Relaxed crystal structures

KBrO4 (I41/a), relaxed in r2SCAN:
{"group": "I4_1/a", "origin": 2, "cell": {"a": 5.51, "c": 12.916}, "sites": [["K", "4b", 0, 0.25, 0.625], ["Br", "4a", 0, 0.25, 0.125], ["O", "16f", 0.0989, 0.0287, 0.1962]]}

CaO3(BrO3) (P21/m), relaxed in r2SCAN:
{"group": "P2_1/m", "cell": {"a": 5.91, "b": 5.762, "c": 7.927, "beta": 90.43}, "sites": [["Ca", "2e", 0.0042, 0.25, 0.8118], ["Br", "2e", 0.3278, 0.25, 0.409], ["O", "4f", 0.1804, 0.0235, 0.3459], ["O", "2e", 0.3062, 0.25, 0.6171], ["O", "4f", 0.7873, 0.0588, 0.0458], ["O", "2e", 0.7381, 0.25, 0.1348]]}

Mg(BrO3)2 (Fdd2), relaxed in r2SCAN:
{"group": "Fdd2", "cell": {"a": 11.802, "b": 11.81, "c": 6.681}, "sites": [["Mg", "8a", 0, 0, 0], ["Br", "16b", 0.2675, 0.9365, 0.1951], ["O", "16b", 0.194, 0.0471, 0.1092], ["O", "16b", 0.2918, 0.8631, 0.9872], ["O", "16b", 0.3946, -0.0074, 0.2347]]}

Mg(BrO3)2 (P21/c), relaxed in r2SCAN:
{"group": "P2_1/c", "cell": {"a": 5.157, "b": 6.358, "c": 9.444, "beta": 121.41}, "sites": [["Mg", "2a", 0, 0, 0], ["Br", "4e", 0.2564, 0.9624, 0.7387], ["O", "4e", 0.1779, 0.7986, 0.5851], ["O", "4e", 0.5756, 0.8626, 0.8966], ["O", "4e", -0.0048, 0.9104, 0.7861]]}

Mg(BrO3)2 (P-3), relaxed in r2SCAN:
{"group": "P-3", "cell": {"a": 5.126, "c": 5.617}, "sites": [["Mg", "1a", 0, 0, 0], ["Br", "2d", "1/3", "2/3", 0.3308], ["O", "6g", 0.301, 0.3523, 0.2193]]}

Mg(BrO3)2 (R-3), relaxed in r2SCAN:
{"group": "R-3", "cell": {"a": 5.132, "c": 17.704}, "sites": [["Mg", "3a", 0, 0, 0], ["Br", "6c", 0, 0, 0.2273], ["O", "18f", 0.7089, 0.6514, 0.071]]}

Mg(BrO3)2 (P21/c), relaxed in r2SCAN:
{"group": "P2_1/c", "cell": {"a": 6.31, "b": 5.008, "c": 9.11, "beta": 93.68}, "sites": [["Mg", "2a", 0, 0, 0], ["Br", "4e", 0.2769, -0.015, 0.3367], ["O", "4e", 0.2643, -0.0459, 0.1551], ["O", "4e", 0.2303, 0.3019, 0.3739], ["O", "4e", 0.0632, 0.8302, 0.3875]]}
